Y5Si (C2/m)

Y5Si was derived from Y5C (R-3m; itself a constructed crystal) by replacing C by B, then replacing B by Si.

Method
We optimised the atoms and lattice with plane-wave PBEsol, keeping the symmetry. For comparison we relaxed it with the machine-learned potential PET-OMat-S and r2SCAN.

Computing times, on virtual CPUs of a shared Intel Xeon server
Method | k-points | One run
PBEsol | 13×13×3 | 2.7 min on 1 CPU
r2SCAN | 13×13×3 | 2.9 min on 1 CPU
PET-OMat-S | n/a | under 1 s on 1 CPU
One run is the wall time to compute the 6-atom cell from scratch, at fixed geometry with those k-points, plus any analysis of its bands, orbitals and charges, which differs between methods.

A machine-learned potential finds that this structure, once disturbed, distorts and gains at least 159 meV per atom. The density of states is a broadened average over interpolated bands, and can be 20% or more from the value at the Fermi level itself.

Properties
Property | Method and value
Formation energy (eV/atom) | PBEsol gives −0.128, PET-OMat-S gives −0.115, r2SCAN gives −0.130
Volume per atom (Å³) | PBEsol gives 29.00, PET-OMat-S gives 30.22, r2SCAN gives 31.38
Density of states at E_F (states/eV per atom) | PBEsol gives 1.31, r2SCAN gives 1.35
Highest phonon at Γ (cm⁻¹) | PBEsol gives 340, PET-OMat-S gives 322, r2SCAN gives 325

It has no band gap in PBEsol, and the states at the Fermi level are mainly Y d.

Stability
At 0 K, PBEsol finds almost no stiffness against one strain.

Structure
The crystal is monoclinic (C2/m). Its primitive cell in POSCAR format:
Y5Si
1.0
1.7719 3.1922 -0.0103
-1.7719 3.1922 -0.0103
0 -2.1789 15.3897
Si Y
1 5
Direct
0.5 0.5 0.5
0 0 0
0.2173 0.2173 0.6228
0.7827 0.7827 0.3772
0.3896 0.3896 0.1838
0.6104 0.6104 0.8162